Relaxed point defects in BaCaSi (Pnma)

Each is one defect in a periodic cell, named by the atoms that it adds and removes. Nearby atoms may have rearranged, and its site needn't be the most stable one. Unless it was free, the lattice is the bulk crystal's, which may come from another functional.

One interstitial Si atom (Ba16Ca16Si17, charge +2, atomic moments summing to 0.7 μB), loosely relaxed in r2SCAN:
49
Lattice="-8.5739 0 9.1151 -8.5739 0 -9.1151 -8.5739 -10.1513 0" pbc="T T T"
Ca -13.948 -6.487 -8.456
Ba -16.879 -8.91 -7.441
Ba -12.47 -3.815 -6.151
Si -15.241 -6.443 -5.53
Si -6.739 -1.246 -5.519
Ca -9.797 -1.207 -5.192
Ca -7.399 -3.801 -3.922
Ca -16.01 -8.941 -3.784
Ca -15.896 -3.815 -3.785
Si -19.069 -8.837 -3.606
Si -10.419 -3.81 -3.629
Ba -13.138 -6.476 -3.036
Ba -13.142 -1.154 -3.043
Ba -4.49 -1.219 -2.922
Ba -17.45 -6.389 -1.66
Ba -8.771 -6.106 -1.453
Ba -8.761 -1.522 -1.425
Ca -11.959 -3.804 -1.052
Si -6.04 -3.81 -1.109
Si -23.271 -8.932 -0.954
Si -14.912 -3.806 -0.987
Si -14.682 -8.837 -0.941
Ca -20.184 -8.982 -0.733
Ca -11.589 -8.784 -0.725
Ca -14.236 -6.256 0.662
Ca -14.254 -1.359 0.658
Ca -5.366 -1.145 0.665
Si -11.169 -6.041 0.948
Si -19.53 -6.449 0.992
Si -11.206 -1.573 0.96
Si -2.373 -1.184 0.991
Si -10.403 -3.804 1.35
Ba -17.042 -3.816 1.615
Ba -16.884 -8.857 1.676
Ba -7.417 -3.829 1.801
Ba -21.231 -8.977 2.962
Ba -12.663 -8.793 2.957
Ba -12.953 -3.798 3.236
Si -15.314 -6.361 3.594
Si -6.668 -1.186 3.569
Ca -9.771 -1.515 3.748
Ca -9.774 -6.104 3.753
Ca -18.373 -6.405 3.931
Ca -16.006 -8.84 5.32
Si -19.054 -8.944 5.499
Si -10.438 -3.806 5.623
Ba -13.075 -6.396 6.187
Ba -8.866 -1.24 7.449
Ca -11.641 -3.819 8.447

One interstitial Si atom (Ba16Ca16Si17), relaxed in r2SCAN:
49
Lattice="-8.5739 0 9.1151 -8.5739 0 -9.1151 -8.5739 -10.1513 0" pbc="T T T"
Ca -13.996 -6.287 -8.475
Ba -16.866 -8.371 -7.69
Si -8.451 -1.201 -7.509
Ba -12.606 -3.842 -6.103
Si -6.934 -1.289 -5.612
Si -15.239 -6.283 -5.532
Ca -9.914 -1.254 -5.001
Ca -15.985 -8.85 -3.945
Ca -7.414 -3.858 -3.94
Ca -15.938 -3.821 -3.876
Si -19.01 -8.819 -3.524
Si -10.427 -3.862 -3.526
Ba -4.636 -1.299 -3.16
Ba -13.076 -6.374 -2.945
Ba -13.132 -1.258 -2.93
Ba -17.392 -6.386 -1.649
Ba -8.801 -6.278 -1.639
Ba -8.748 -1.274 -1.518
Si -23.243 -8.809 -1.072
Si -14.691 -3.863 -1.06
Si -14.655 -8.965 -1.024
Si -6.095 -3.735 -1.014
Ca -20.242 -8.903 -0.696
Ca -11.587 -8.91 -0.736
Ca -11.675 -3.776 -0.7
Ca -14.024 -6.409 0.633
Ca -14.241 -1.254 0.626
Ca -5.35 -1.268 0.719
Si -19.56 -6.393 0.971
Si -11.01 -6.314 0.953
Si -11.043 -1.271 1.01
Si -2.27 -1.321 1.181
Ba -16.889 -4.224 1.475
Ba -16.884 -8.915 1.597
Ba -8.306 -3.767 1.603
Ba -21.195 -8.862 2.893
Ba -12.629 -3.823 2.855
Ba -12.586 -8.843 2.987
Si -15.248 -6.406 3.558
Si -6.676 -1.269 3.551
Ca -18.364 -6.39 3.888
Ca -9.791 -6.29 3.884
Ca -9.776 -1.266 3.889
Ca -15.93 -8.876 5.239
Si -19.022 -8.892 5.529
Si -10.465 -3.803 5.519
Ba -13.093 -6.321 6.141
Ba -8.689 -1.279 7.534
Ca -11.603 -3.805 8.395
